Relaxed surfaces of In3GaO6 (R-3)

Miller indices refer to the conventional cell with roughly a = 9.1 Å, c = 10.8 Å. A slab's termination, or an adsorbate's site, needn't be the most stable one. Unless it was free, the lattice is the bulk crystal's, which may come from another functional.

A (21-34) slab with OH added as an adsorbate (8 Ga, 1 H, 24 In and 49 O atoms, net moment 1 μB), relaxed in r2SCAN with the first 40 atoms held:
82
Lattice="6.2509 0 0 0.2839 19.8993 0 0 0 21.1383" pbc="T T F"
O 4.201 9.771 5.884
O 5.627 11.991 5.951
O 1.418 19.391 6.147
In 4.472 2.779 6.242
O 6.02 4.158 6.248
O 2.522 2.115 6.335
O 2.491 6.508 6.328
In 3.524 11.771 6.299
In 0.482 6.089 6.417
Ga 6.005 10.181 6.421
O 3.576 13.853 6.385
O 6.231 15.994 6.383
O 0.372 8.289 6.547
Ga 2.877 0.092 6.643
O 4.696 0.752 6.638
In 2.583 8.63 6.603
O 3.599 18.094 6.648
O 1.701 10.614 6.663
In 5.772 13.986 6.664
In 1.586 17.349 6.793
In 0.064 0.262 7.847
In 4.728 16.818 7.796
O 3.996 3.887 8.027
O 1.11 13.435 8.012
O 5.398 6.169 8.051
Ga 2.998 14.125 8.232
O 2.616 16.051 8.218
In 3.252 5.889 8.27
O 5.833 10.224 8.345
O 6.431 18.031 8.304
O 2.224 0.38 8.438
In 2.265 2.628 8.441
Ga 5.849 4.2 8.435
O 3.407 8.127 8.46
O 3.433 12.128 8.462
O 0.138 2.343 8.638
O 1.453 4.764 8.621
O 4.884 14.729 8.594
In 1.375 11.403 8.743
In 5.609 8.144 8.754
O 4.268 17.675 9.816
O 5.325 0.174 9.89
In 4.469 10.983 9.901
In 0.218 14.261 9.905
O 0.958 7.624 10.034
O 2.411 10.231 10.171
O 2.429 14.272 10.21
Ga 6.12 18.179 10.188
In 3.486 19.703 10.19
O 3.245 2.049 10.254
O 6.27 12.157 10.289
O 5.686 4.27 10.359
O 3.22 6.288 10.429
Ga 2.84 8.25 10.404
In 2.597 16.489 10.382
O 4.733 8.921 10.626
O 0.408 16.237 10.62
O 1.77 18.48 10.686
In 5.508 2.114 10.775
In 1.123 5.543 10.839
In 4.28 4.993 11.829
Ga 2.65 2.399 12.022
O 2.248 4.26 12.036
In 6.334 8.392 11.965
O 4.165 11.756 11.959
In 3.327 13.779 12.048
O 0.901 1.526 12.112
O 5.529 14.071 12.14
O 5.593 18.45 12.086
O 5.873 6.357 12.236
O 2.269 8.513 12.246
Ga 6.13 12.208 12.22
In 2.345 10.611 12.335
O 3.5 15.907 12.329
O 2.828 0.328 12.404
O 4.445 2.905 12.473
In 5.595 16.332 12.466
In 1.229 19.207 12.593
O 0.241 10.386 12.68
O 1.696 12.608 12.75
H 1.945 16.668 13.405
O 1.116 17.165 13.546

A (21-34) slab with OH added as an adsorbate (8 Ga, 1 H, 24 In and 49 O atoms, net moment 1 μB), relaxed in r2SCAN with the first 40 atoms held:
82
Lattice="6.2509 0 0 0.2839 19.8993 0 0 0 21.1383" pbc="T T F"
O 4.201 9.771 5.884
O 5.627 11.991 5.951
O 1.418 19.391 6.147
In 4.472 2.779 6.242
O 6.02 4.158 6.248
O 2.522 2.115 6.335
O 2.491 6.508 6.328
In 3.524 11.771 6.299
In 0.482 6.089 6.417
Ga 6.005 10.181 6.421
O 3.576 13.853 6.385
O 6.231 15.994 6.383
O 0.372 8.289 6.547
Ga 2.877 0.092 6.643
O 4.696 0.752 6.638
In 2.583 8.63 6.603
O 3.599 18.094 6.648
O 1.701 10.614 6.663
In 5.772 13.986 6.664
In 1.586 17.349 6.793
In 0.064 0.262 7.847
In 4.728 16.818 7.796
O 3.996 3.887 8.027
O 1.11 13.435 8.012
O 5.398 6.169 8.051
Ga 2.998 14.125 8.232
O 2.616 16.051 8.218
In 3.252 5.889 8.27
O 5.833 10.224 8.345
O 6.431 18.031 8.304
O 2.224 0.38 8.438
In 2.265 2.628 8.441
Ga 5.849 4.2 8.435
O 3.407 8.127 8.46
O 3.433 12.128 8.462
O 0.138 2.343 8.638
O 1.453 4.764 8.621
O 4.884 14.729 8.594
In 1.375 11.403 8.743
In 5.609 8.144 8.754
O 5.377 0.151 9.95
In 4.46 10.968 9.895
In 6.451 14.24 9.937
O 4.314 17.667 9.852
O 0.954 7.609 10.027
O 3.276 2.095 10.217
O 2.404 10.209 10.163
O 2.408 14.238 10.176
In 3.544 19.696 10.192
O 5.665 4.319 10.343
O 6.272 12.105 10.27
Ga 6.17 18.095 10.25
O 3.214 6.293 10.422
Ga 2.833 8.257 10.397
In 2.609 16.472 10.416
O 4.733 8.901 10.623
O 1.817 18.493 10.641
In 5.446 2.178 10.719
O 0.423 16.214 10.681
In 1.124 5.55 10.836
In 4.277 5.054 11.833
O 0.776 1.759 12.037
Ga 2.616 2.374 11.998
O 2.271 4.265 12.029
In 6.332 8.389 11.967
O 4.145 11.693 11.954
In 3.303 13.739 12.016
O 5.495 13.971 12.029
O 2.265 8.487 12.241
Ga 6.115 12.162 12.2
O 3.5 15.845 12.242
O 5.883 18.343 12.226
O 2.901 0.43 12.32
O 5.89 6.356 12.255
In 2.342 10.586 12.346
In 1.242 19.58 12.392
O 4.4 2.982 12.47
In 5.545 16.206 12.577
O 0.238 10.358 12.696
O 1.678 12.581 12.735
O 0.24 16.104 14.344
H 0.594 15.219 14.479

A (21-34) slab (8 Ga, 24 In and 48 O atoms), relaxed in r2SCAN with the first 40 atoms held:
80
Lattice="6.2509 0 0 0.2839 19.8993 0 0 0 21.1383" pbc="T T F"
O 4.201 9.771 5.884
O 5.627 11.991 5.951
O 1.418 19.391 6.147
In 4.472 2.779 6.242
O 6.02 4.158 6.248
O 2.522 2.115 6.335
O 2.491 6.508 6.328
In 3.524 11.771 6.299
In 0.482 6.089 6.417
Ga 6.005 10.181 6.421
O 3.576 13.853 6.385
O 6.231 15.994 6.383
O 0.372 8.289 6.547
Ga 2.877 0.092 6.643
O 4.696 0.752 6.638
In 2.583 8.63 6.603
O 3.599 18.094 6.648
O 1.701 10.614 6.663
In 5.772 13.986 6.664
In 1.586 17.349 6.793
In 0.064 0.262 7.847
In 4.728 16.818 7.796
O 3.996 3.887 8.027
O 1.11 13.435 8.012
O 5.398 6.169 8.051
Ga 2.998 14.125 8.232
O 2.616 16.051 8.218
In 3.252 5.889 8.27
O 5.833 10.224 8.345
O 6.431 18.031 8.304
O 2.224 0.38 8.438
In 2.265 2.628 8.441
Ga 5.849 4.2 8.435
O 3.407 8.127 8.46
O 3.433 12.128 8.462
O 0.138 2.343 8.638
O 1.453 4.764 8.621
O 4.884 14.729 8.594
In 1.375 11.403 8.743
In 5.609 8.144 8.754
In 4.45 10.961 9.897
In 0.216 14.219 9.884
O 5.404 0.122 10.003
O 0.94 7.635 10.044
O 4.37 17.601 10.014
O 3.315 2.085 10.201
O 2.392 10.237 10.179
O 2.417 14.238 10.179
Ga 6.225 18.163 10.205
In 3.56 19.736 10.198
O 5.645 4.333 10.335
O 6.245 12.138 10.295
O 3.209 6.314 10.42
Ga 2.827 8.24 10.407
In 2.571 16.474 10.367
O 4.715 8.929 10.626
O 0.424 16.193 10.588
O 1.828 18.475 10.614
In 5.476 2.204 10.789
In 1.096 5.547 10.842
In 4.238 5.016 11.846
O 0.84 1.715 12.005
Ga 2.663 2.373 11.996
O 2.225 4.271 11.991
In 6.304 8.378 11.976
O 4.123 11.749 11.976
In 3.24 13.732 12.036
O 5.451 14.074 12.094
Ga 6.072 12.182 12.218
In 5.34 16.272 12.22
O 3.014 0.351 12.304
O 5.844 6.37 12.255
O 2.248 8.51 12.254
In 2.301 10.591 12.342
O 3.332 15.854 12.312
O 6.048 18.207 12.385
In 1.348 19.588 12.393
O 4.406 2.974 12.49
O 0.198 10.372 12.69
O 1.623 12.592 12.758

A (21-34) slab (8 Ga, 24 In and 48 O atoms), relaxed in HSE06+D4 with the first 40 atoms held:
80
Lattice="6.2509 0 0 0.2839 19.8993 0 0 0 21.1383" pbc="T T F"
O 4.201 9.771 5.884
O 5.627 11.991 5.951
O 1.418 19.391 6.147
In 4.472 2.779 6.242
O 6.02 4.158 6.248
O 2.522 2.115 6.335
O 2.491 6.508 6.328
In 3.524 11.771 6.299
In 0.482 6.089 6.417
Ga 6.005 10.181 6.421
O 3.576 13.853 6.385
O 6.231 15.994 6.383
O 0.372 8.289 6.547
Ga 2.877 0.092 6.643
O 4.696 0.752 6.638
In 2.583 8.63 6.603
O 3.599 18.094 6.648
O 1.701 10.614 6.663
In 5.772 13.986 6.664
In 1.586 17.349 6.793
In 0.064 0.262 7.847
In 4.728 16.818 7.796
O 3.996 3.887 8.027
O 1.11 13.435 8.012
O 5.398 6.169 8.051
Ga 2.998 14.125 8.232
O 2.616 16.051 8.218
In 3.252 5.889 8.27
O 5.833 10.224 8.345
O 6.431 18.031 8.304
O 2.224 0.38 8.438
In 2.265 2.628 8.441
Ga 5.849 4.2 8.435
O 3.407 8.127 8.46
O 3.433 12.128 8.462
O 0.138 2.343 8.638
O 1.453 4.764 8.621
O 4.884 14.729 8.594
In 1.375 11.403 8.743
In 5.609 8.144 8.754
In 4.452 10.958 9.872
In 0.218 14.222 9.86
O 5.394 0.118 9.984
O 0.94 7.638 10.024
O 4.367 17.6 9.998
O 2.4 10.238 10.146
O 3.322 2.076 10.167
O 2.407 14.247 10.16
Ga 6.221 18.163 10.188
In 3.561 19.731 10.174
O 5.651 4.331 10.324
O 6.234 12.147 10.253
In 2.564 16.48 10.343
O 3.202 6.316 10.401
Ga 2.828 8.241 10.388
O 4.718 8.934 10.604
O 0.424 16.191 10.558
O 1.827 18.474 10.582
In 5.469 2.204 10.76
In 1.092 5.549 10.815
In 4.237 5.012 11.803
O 0.838 1.709 11.949
Ga 2.657 2.373 11.947
O 2.231 4.274 11.936
In 6.307 8.383 11.937
O 4.117 11.758 11.93
In 3.244 13.736 11.988
O 5.447 14.078 12.048
O 5.832 6.381 12.202
O 2.241 8.533 12.219
Ga 6.068 12.189 12.168
In 5.337 16.273 12.169
O 2.998 0.348 12.259
In 2.293 10.603 12.286
O 3.342 15.85 12.262
In 1.342 19.592 12.339
O 4.395 2.978 12.44
O 6.074 18.188 12.36
O 0.197 10.379 12.625
O 1.627 12.595 12.692

A (21-34) slab with OH added as an adsorbate (8 Ga, 1 H, 24 In and 49 O atoms, net moment 1 μB), relaxed in HSE06+D4 with the first 40 atoms held:
82
Lattice="6.2509 0 0 0.2839 19.8993 0 0 0 21.1383" pbc="T T F"
O 4.201 9.771 5.884
O 5.627 11.991 5.951
O 1.418 19.391 6.147
In 4.472 2.779 6.242
O 6.02 4.158 6.248
O 2.522 2.115 6.335
O 2.491 6.508 6.328
In 3.524 11.771 6.299
In 0.482 6.089 6.417
Ga 6.005 10.181 6.421
O 3.576 13.853 6.385
O 6.231 15.994 6.383
O 0.372 8.289 6.547
Ga 2.877 0.092 6.643
O 4.696 0.752 6.638
In 2.583 8.63 6.603
O 3.599 18.094 6.648
O 1.701 10.614 6.663
In 5.772 13.986 6.664
In 1.586 17.349 6.793
In 0.064 0.262 7.847
In 4.728 16.818 7.796
O 3.996 3.887 8.027
O 1.11 13.435 8.012
O 5.398 6.169 8.051
Ga 2.998 14.125 8.232
O 2.616 16.051 8.218
In 3.252 5.889 8.27
O 5.833 10.224 8.345
O 6.431 18.031 8.304
O 2.224 0.38 8.438
In 2.265 2.628 8.441
Ga 5.849 4.2 8.435
O 3.407 8.127 8.46
O 3.433 12.128 8.462
O 0.138 2.343 8.638
O 1.453 4.764 8.621
O 4.884 14.729 8.594
In 1.375 11.403 8.743
In 5.609 8.144 8.754
O 4.267 17.672 9.796
O 5.322 0.174 9.876
In 4.473 10.98 9.873
In 0.224 14.261 9.88
O 0.958 7.625 10.009
O 2.419 10.23 10.137
O 3.253 2.034 10.221
O 2.425 14.274 10.187
Ga 6.121 18.177 10.167
In 3.493 19.69 10.155
O 5.693 4.267 10.348
O 6.268 12.162 10.251
O 3.219 6.294 10.404
Ga 2.843 8.252 10.378
In 2.596 16.488 10.356
O 4.738 8.925 10.603
O 0.414 16.228 10.59
O 1.78 18.471 10.652
In 5.518 2.106 10.758
In 1.118 5.554 10.806
In 4.284 4.996 11.781
In 6.339 8.397 11.925
O 4.162 11.757 11.907
O 0.949 1.5 12.045
Ga 2.645 2.426 11.961
O 2.255 4.278 11.974
In 3.336 13.772 11.994
O 5.607 18.435 12.048
O 5.528 14.063 12.095
O 5.867 6.369 12.185
O 2.263 8.531 12.207
Ga 6.134 12.21 12.17
In 2.342 10.619 12.279
O 3.515 15.893 12.276
O 2.837 0.281 12.384
O 4.434 2.906 12.419
In 5.592 16.326 12.411
In 1.228 19.19 12.542
O 0.245 10.39 12.621
O 1.706 12.606 12.69
H 1.934 16.652 13.38
O 1.109 17.154 13.493

A (21-31) slab (12 Ga, 36 In and 72 O atoms), relaxed in RPBE with the first 42 atoms held:
120
Lattice="12.7851 0 0 -0.3607 14.1817 0 0 0 22.98" pbc="T T F"
Ga 6.152 8.476 10.05
Ga 12.545 8.476 10.05
O 0.064 6.498 10.399
O 6.456 6.498 10.399
O 4.224 8.069 10.543
O 10.616 8.069 10.543
O 3.502 4.604 10.586
O 9.894 4.604 10.586
O 4.767 12.889 10.811
O 11.159 12.889 10.811
O 2.624 0.45 11.028
O 9.017 0.45 11.028
O 5.724 2.161 11.071
O 12.116 2.161 11.071
In 0.334 0.147 11.165
In 6.726 0.147 11.165
In 3.537 2.409 11.321
In 9.929 2.409 11.321
In 1.435 5.071 11.352
In 7.827 5.071 11.352
Ga 2.836 12.714 11.49
Ga 9.228 12.714 11.49
In 4.597 6.175 11.628
In 10.99 6.175 11.628
In 2.495 8.837 11.659
In 8.888 8.837 11.659
In 5.698 11.099 11.815
In 12.091 11.099 11.815
O 0.308 9.085 11.909
O 6.701 9.085 11.909
O 3.407 10.796 11.952
O 9.8 10.796 11.952
O 0.905 12.539 12.169
O 7.297 12.539 12.169
O 1.808 3.177 12.437
O 8.201 3.177 12.437
O 2.53 6.642 12.394
O 8.923 6.642 12.394
O 5.968 4.748 12.581
O 12.361 4.748 12.581
Ga 6.272 2.77 12.93
Ga 12.665 2.77 12.93
O 6.437 11.553 7.099
O 3.75 13.517 7.395
O -0.155 12.046 7.511
O 3.16 10.11 7.645
O 10.353 13.689 7.64
O 9.61 10.016 7.69
Ga 12.173 13.794 7.671
O 5.075 4.409 7.998
O 11.433 4.501 7.995
O 8.849 6.14 7.982
O 2.493 6.15 8.013
In 4.614 11.725 8.025
O 5.603 7.783 8.141
O 12.009 7.799 8.146
In 6.624 5.917 8.301
In 0.284 5.958 8.297
In 9.856 8.008 8.409
In 3.467 8.097 8.4
O 0.668 0.942 8.497
In 7.647 10.664 8.45
In 1.363 10.817 8.597
In 10.701 11.556 8.64
Ga 3.243 4.404 8.681
Ga 9.584 4.425 8.677
In 3.029 0.232 8.841
In 9.112 0.325 8.814
O 7.057 0.789 8.94
In 5.973 2.627 8.938
O 3.698 2.331 9.018
O 10.075 2.349 8.991
In 12.294 2.786 8.971
O 1.235 4.086 9.164
O 7.633 4.082 9.162
O 8.785 12.283 9.504
O 1.667 8.82 9.578
O 8.069 8.765 9.599
O 2.212 12.397 9.626
O 5.798 10.404 9.714
O 12.205 10.404 9.691
O 0.234 0.842 13.266
O 6.612 0.842 13.289
O 4.365 2.426 13.401
O 10.748 2.481 13.381
O 3.459 13.031 13.354
O 9.671 13.144 13.476
O 4.797 7.16 13.816
O 11.184 7.164 13.818
In 6.523 8.46 14.008
In 0.059 8.619 14.042
O 2.334 8.915 13.962
O 8.742 8.896 13.989
O 11.76 10.457 14.04
In 3.002 11.014 14.139
In 9.705 10.921 14.166
Ga 2.789 6.842 14.299
Ga 9.233 6.821 14.303
In 7.755 13.871 14.34
In 4.668 0.429 14.383
In 11.17 0.582 14.53
O 5.363 10.304 14.483
In 2.565 3.149 14.58
In 8.961 3.238 14.571
In 5.748 5.288 14.683
In 12.193 5.329 14.679
O 6.808 3.447 14.834
O 0.429 3.462 14.839
O 3.539 5.096 14.967
O 9.968 5.106 14.998
O 7.384 6.745 14.985
O 0.957 6.837 14.982
In 1.057 13.703 14.955
O 2.872 1.136 15.335
O 9.207 1.23 15.29
Ga 6.283 11.634 15.309
O 8.103 11.739 15.34
O 5.826 13.381 15.469
O 1.921 11.91 15.585
O 12.019 13.874 15.881

A (21-31) slab with H added as an adsorbate (12 Ga, 1 H, 36 In and 72 O atoms), relaxed in RPBE with the first 73 atoms held:
121
Lattice="12.7851 0 0 -0.3607 14.1817 0 0 0 22.98" pbc="T T F"
O 6.437 11.553 5.849
O 3.75 13.517 6.145
O -0.155 12.046 6.261
O 9.61 10.016 6.44
O 3.16 10.11 6.395
O 10.353 13.689 6.39
Ga 12.173 13.794 6.421
O 5.075 4.409 6.748
O 11.433 4.501 6.745
O 8.849 6.14 6.732
O 2.493 6.15 6.763
In 4.614 11.725 6.775
O 5.603 7.783 6.891
O 12.009 7.799 6.896
In 0.284 5.958 7.047
In 6.624 5.917 7.051
In 3.467 8.097 7.15
O 0.668 0.942 7.247
In 9.856 8.008 7.159
In 7.647 10.664 7.2
In 1.363 10.817 7.347
Ga 3.243 4.404 7.431
Ga 9.584 4.425 7.427
In 10.701 11.556 7.39
In 3.029 0.232 7.591
In 9.112 0.325 7.564
O 7.057 0.789 7.69
O 10.075 2.349 7.741
In 5.973 2.627 7.688
In 12.294 2.786 7.721
O 3.698 2.331 7.768
O 1.235 4.086 7.914
O 7.633 4.082 7.912
O 1.667 8.82 8.328
O 8.069 8.765 8.349
O 8.785 12.283 8.254
O 12.205 10.404 8.441
O 2.212 12.397 8.376
O 5.798 10.404 8.464
Ga 6.152 8.476 8.8
Ga 12.545 8.476 8.8
O 0.064 6.498 9.149
O 6.456 6.498 9.149
O 3.502 4.604 9.336
O 9.894 4.604 9.336
O 4.224 8.069 9.293
O 10.616 8.069 9.293
O 4.767 12.889 9.561
O 11.159 12.889 9.561
O 2.624 0.45 9.778
O 9.017 0.45 9.778
O 5.724 2.161 9.821
O 12.116 2.161 9.821
In 0.334 0.147 9.915
In 6.726 0.147 9.915
In 3.537 2.409 10.071
In 9.929 2.409 10.071
In 1.435 5.071 10.102
In 7.827 5.071 10.102
Ga 2.836 12.714 10.24
Ga 9.228 12.714 10.24
In 4.597 6.175 10.378
In 10.99 6.175 10.378
In 2.495 8.837 10.409
In 8.888 8.837 10.409
In 5.698 11.099 10.565
In 12.091 11.099 10.565
O 0.308 9.085 10.659
O 6.701 9.085 10.659
O 3.407 10.796 10.702
O 9.8 10.796 10.702
O 0.905 12.539 10.919
O 7.297 12.539 10.919
O 2.533 6.605 11.114
O 8.918 6.618 11.117
O 1.82 3.202 11.182
O 8.221 3.212 11.185
O 5.96 4.778 11.292
O 12.357 4.776 11.289
Ga -0.067 2.804 11.74
Ga 6.29 2.812 11.706
O 0.238 0.796 12.048
O 6.629 0.859 12.051
O 10.789 2.488 12.142
O 3.314 13.11 12.15
O 4.384 2.45 12.161
O 9.695 13.142 12.24
O 4.787 7.16 12.567
O 11.17 7.177 12.568
O 2.35 8.866 12.702
O 8.733 8.885 12.739
In 6.51 8.461 12.754
In 0.056 8.626 12.79
O 11.76 10.47 12.789
In 3.08 10.922 12.919
In 9.695 10.88 12.914
Ga 2.782 6.832 13.026
Ga 9.224 6.818 13.033
In 4.707 0.467 13.142
In 7.745 13.845 13.087
In 11.136 0.585 13.181
In 1.243 13.594 13.238
In 2.597 3.158 13.335
In 8.971 3.246 13.321
O 5.33 10.314 13.274
In 5.747 5.305 13.419
In 12.185 5.348 13.407
O 0.438 3.464 13.588
O 6.818 3.46 13.58
O 3.54 5.094 13.728
O 9.975 5.103 13.748
O 7.383 6.741 13.728
O 0.95 6.829 13.725
O 2.838 1.109 14.023
O 9.241 1.212 14.041
Ga 6.277 11.62 14.136
O 8.103 11.747 14.091
O 1.787 11.815 14.193
O 5.814 13.382 14.224
O 12.103 13.779 14.512
H 12.246 14.176 15.386

A (21-31) slab with H added as an adsorbate (12 Ga, 1 H, 36 In and 72 O atoms), relaxed in RPBE with the first 73 atoms held:
121
Lattice="12.7851 0 0 -0.3607 14.1817 0 0 0 22.98" pbc="T T F"
O 6.437 11.553 5.849
O 3.75 13.517 6.145
O -0.155 12.046 6.261
O 9.61 10.016 6.44
O 3.16 10.11 6.395
O 10.353 13.689 6.39
Ga 12.173 13.794 6.421
O 5.075 4.409 6.748
O 11.433 4.501 6.745
O 8.849 6.14 6.732
O 2.493 6.15 6.763
In 4.614 11.725 6.775
O 5.603 7.783 6.891
O 12.009 7.799 6.896
In 0.284 5.958 7.047
In 6.624 5.917 7.051
In 3.467 8.097 7.15
O 0.668 0.942 7.247
In 9.856 8.008 7.159
In 7.647 10.664 7.2
In 1.363 10.817 7.347
Ga 3.243 4.404 7.431
Ga 9.584 4.425 7.427
In 10.701 11.556 7.39
In 3.029 0.232 7.591
In 9.112 0.325 7.564
O 7.057 0.789 7.69
O 10.075 2.349 7.741
In 5.973 2.627 7.688
In 12.294 2.786 7.721
O 3.698 2.331 7.768
O 1.235 4.086 7.914
O 7.633 4.082 7.912
O 1.667 8.82 8.328
O 8.069 8.765 8.349
O 8.785 12.283 8.254
O 12.205 10.404 8.441
O 2.212 12.397 8.376
O 5.798 10.404 8.464
Ga 6.152 8.476 8.8
Ga 12.545 8.476 8.8
O 0.064 6.498 9.149
O 6.456 6.498 9.149
O 3.502 4.604 9.336
O 9.894 4.604 9.336
O 4.224 8.069 9.293
O 10.616 8.069 9.293
O 4.767 12.889 9.561
O 11.159 12.889 9.561
O 2.624 0.45 9.778
O 9.017 0.45 9.778
O 5.724 2.161 9.821
O 12.116 2.161 9.821
In 0.334 0.147 9.915
In 6.726 0.147 9.915
In 3.537 2.409 10.071
In 9.929 2.409 10.071
In 1.435 5.071 10.102
In 7.827 5.071 10.102
Ga 2.836 12.714 10.24
Ga 9.228 12.714 10.24
In 4.597 6.175 10.378
In 10.99 6.175 10.378
In 2.495 8.837 10.409
In 8.888 8.837 10.409
In 5.698 11.099 10.565
In 12.091 11.099 10.565
O 0.308 9.085 10.659
O 6.701 9.085 10.659
O 3.407 10.796 10.702
O 9.8 10.796 10.702
O 0.905 12.539 10.919
O 7.297 12.539 10.919
O 2.532 6.625 11.119
O 8.915 6.62 11.116
O 1.838 3.229 11.181
O 8.216 3.209 11.176
O 5.955 4.782 11.295
O 12.352 4.772 11.286
Ga 6.294 2.805 11.71
Ga 12.709 2.795 11.737
O 0.287 0.873 11.977
O 6.617 0.843 12.051
O 4.386 2.434 12.158
O 10.787 2.448 12.156
O 9.678 13.127 12.222
O 3.227 13.052 12.265
O 4.782 7.175 12.581
O 11.169 7.158 12.56
O 2.329 8.918 12.728
O 8.746 8.891 12.739
In 6.521 8.467 12.76
In 0.037 8.586 12.762
O 11.796 10.455 12.826
In 3.141 10.901 12.892
In 9.722 10.909 12.92
Ga 2.797 6.816 13.034
Ga 9.222 6.806 13.033
In 7.763 13.846 13.081
In 4.711 0.456 13.154
In 11.199 0.525 13.283
In 2.603 3.166 13.329
In 8.997 3.21 13.316
O 5.32 10.327 13.3
In 1.154 13.739 13.319
In 5.762 5.301 13.422
In 12.183 5.329 13.407
O 0.453 3.473 13.585
O 6.831 3.455 13.57
O 3.557 5.09 13.729
O 9.974 5.094 13.739
O 7.384 6.743 13.73
O 0.962 6.823 13.709
O 9.241 1.194 14.046
O 2.879 1.13 14.051
O 8.114 11.741 14.107
Ga 6.297 11.622 14.165
O 5.811 13.377 14.224
O 1.91 11.826 14.355
O 12.17 13.65 14.398
H 1.117 11.339 14.64

A (21-31) slab (12 Ga, 36 In and 72 O atoms), relaxed in RPBE with the first 73 atoms held:
120
Lattice="12.7851 0 0 -0.3607 14.1817 0 0 0 22.98" pbc="T T F"
O 6.437 11.553 5.849
O 3.75 13.517 6.145
O -0.155 12.046 6.261
O 9.61 10.016 6.44
O 3.16 10.11 6.395
O 10.353 13.689 6.39
Ga 12.173 13.794 6.421
O 5.075 4.409 6.748
O 11.433 4.501 6.745
O 8.849 6.14 6.732
O 2.493 6.15 6.763
In 4.614 11.725 6.775
O 5.603 7.783 6.891
O 12.009 7.799 6.896
In 0.284 5.958 7.047
In 6.624 5.917 7.051
In 3.467 8.097 7.15
O 0.668 0.942 7.247
In 9.856 8.008 7.159
In 7.647 10.664 7.2
In 1.363 10.817 7.347
Ga 3.243 4.404 7.431
Ga 9.584 4.425 7.427
In 10.701 11.556 7.39
In 3.029 0.232 7.591
In 9.112 0.325 7.564
O 7.057 0.789 7.69
O 10.075 2.349 7.741
In 5.973 2.627 7.688
In 12.294 2.786 7.721
O 3.698 2.331 7.768
O 1.235 4.086 7.914
O 7.633 4.082 7.912
O 1.667 8.82 8.328
O 8.069 8.765 8.349
O 8.785 12.283 8.254
O 12.205 10.404 8.441
O 2.212 12.397 8.376
O 5.798 10.404 8.464
Ga 6.152 8.476 8.8
Ga 12.545 8.476 8.8
O 0.064 6.498 9.149
O 6.456 6.498 9.149
O 3.502 4.604 9.336
O 9.894 4.604 9.336
O 4.224 8.069 9.293
O 10.616 8.069 9.293
O 4.767 12.889 9.561
O 11.159 12.889 9.561
O 2.624 0.45 9.778
O 9.017 0.45 9.778
O 5.724 2.161 9.821
O 12.116 2.161 9.821
In 0.334 0.147 9.915
In 6.726 0.147 9.915
In 3.537 2.409 10.071
In 9.929 2.409 10.071
In 1.435 5.071 10.102
In 7.827 5.071 10.102
Ga 2.836 12.714 10.24
Ga 9.228 12.714 10.24
In 4.597 6.175 10.378
In 10.99 6.175 10.378
In 2.495 8.837 10.409
In 8.888 8.837 10.409
In 5.698 11.099 10.565
In 12.091 11.099 10.565
O 0.308 9.085 10.659
O 6.701 9.085 10.659
O 3.407 10.796 10.702
O 9.8 10.796 10.702
O 0.905 12.539 10.919
O 7.297 12.539 10.919
O 2.536 6.62 11.11
O 8.916 6.625 11.109
O 1.833 3.224 11.178
O 8.21 3.217 11.168
O 5.953 4.784 11.287
O 12.353 4.776 11.279
Ga 6.287 2.807 11.715
Ga -0.065 2.771 11.755
O 0.262 0.845 12.033
O 6.624 0.864 12.043
O 10.775 2.489 12.145
O 3.465 13.037 12.104
O 4.38 2.444 12.16
O 9.675 13.15 12.231
O 4.788 7.18 12.563
O 11.172 7.182 12.555
O 2.335 8.913 12.703
O 8.743 8.894 12.727
In 6.518 8.474 12.753
In 0.054 8.628 12.785
O 11.76 10.464 12.793
In 9.704 10.922 12.913
In 3.002 11.02 12.885
Ga 9.226 6.83 13.025
Ga 2.785 6.853 13.023
In 4.677 0.438 13.126
In 7.757 13.878 13.084
O 5.361 10.314 13.229
In 11.172 0.584 13.287
In 2.603 3.17 13.334
In 8.983 3.248 13.308
In 5.747 5.317 13.411
In 12.187 5.35 13.391
O 0.456 3.495 13.584
O 6.822 3.485 13.568
O 3.548 5.115 13.716
O 9.971 5.12 13.731
O 0.954 6.842 13.708
O 7.382 6.756 13.719
In 1.067 13.715 13.716
O 9.206 1.241 14.034
O 2.886 1.152 14.087
Ga 6.283 11.642 14.055
O 8.105 11.736 14.089
O 5.832 13.388 14.215
O 1.925 11.917 14.335
O 12.028 13.896 14.645

A (21-34) slab with F added as an adsorbate (1 F, 8 Ga, 24 In and 48 O atoms, net moment 1 μB), relaxed in r2SCAN with the first 40 atoms held:
81
Lattice="6.2509 0 0 0.2839 19.8993 0 0 0 21.1383" pbc="T T F"
O 4.201 9.771 5.884
O 5.627 11.991 5.951
O 1.418 19.391 6.147
In 4.472 2.779 6.242
O 6.02 4.158 6.248
O 2.522 2.115 6.335
O 2.491 6.508 6.328
In 3.524 11.771 6.299
In 0.482 6.089 6.417
Ga 6.005 10.181 6.421
O 3.576 13.853 6.385
O 6.231 15.994 6.383
O 0.372 8.289 6.547
Ga 2.877 0.092 6.643
O 4.696 0.752 6.638
In 2.583 8.63 6.603
O 3.599 18.094 6.648
O 1.701 10.614 6.663
In 5.772 13.986 6.664
In 1.586 17.349 6.793
In 0.064 0.262 7.847
In 4.728 16.818 7.796
O 3.996 3.887 8.027
O 1.11 13.435 8.012
O 5.398 6.169 8.051
Ga 2.998 14.125 8.232
O 2.616 16.051 8.218
In 3.252 5.889 8.27
O 5.833 10.224 8.345
O 6.431 18.031 8.304
O 2.224 0.38 8.438
In 2.265 2.628 8.441
Ga 5.849 4.2 8.435
O 3.407 8.127 8.46
O 3.433 12.128 8.462
O 0.138 2.343 8.638
O 1.453 4.764 8.621
O 4.884 14.729 8.594
In 1.375 11.403 8.743
In 5.609 8.144 8.754
In 4.46 10.971 9.9
In 6.45 14.235 9.937
O 4.317 17.665 9.855
O 5.377 0.148 9.954
O 0.954 7.607 10.026
O 3.276 2.096 10.217
O 2.406 10.209 10.162
O 2.408 14.24 10.174
In 3.543 19.694 10.194
O 5.666 4.318 10.344
O 6.269 12.103 10.27
Ga 6.172 18.095 10.252
O 3.213 6.291 10.423
Ga 2.832 8.259 10.398
In 2.608 16.469 10.413
O 4.732 8.898 10.622
O 1.819 18.494 10.637
In 5.445 2.177 10.718
O 0.425 16.212 10.681
In 1.126 5.552 10.836
In 4.278 5.059 11.833
O 0.768 1.759 12.04
Ga 2.611 2.367 11.999
O 2.275 4.261 12.029
In 6.33 8.391 11.969
O 4.143 11.701 11.959
In 3.284 13.744 12.03
O 5.481 13.986 12.01
O 2.264 8.487 12.239
Ga 6.105 12.17 12.204
O 3.479 15.851 12.249
O 5.899 18.325 12.233
O 2.901 0.431 12.318
O 5.893 6.354 12.254
In 2.336 10.588 12.345
In 1.244 19.579 12.391
O 4.396 2.985 12.472
In 5.526 16.191 12.551
O 0.231 10.355 12.691
O 1.667 12.572 12.712
F 6.365 16.024 14.315
